Relaxed structures: LiCo4PBi2

In LiCo4PBi2, every Co atom was replaced by Zn, Pd or Pt. Each began in the structure of LiCo4PBi2, and the atoms and the lattice relaxed within its symmetry.

LiPd4PBi2 (P4/mmm), held on the lattice of LiCo4PBi2, relaxed in PBEsol (VASP):
{"group": "P4/mmm", "cell": {"a": 3.583, "c": 11.787}, "sites": [["Bi", "2h", 0.5, 0.5, 0.2989], ["Li", "1d", 0.5, 0.5, 0.5], ["P", "1a", 0, 0, 0], ["Pd", "4i", 0, 0.5, 0.1242]]}
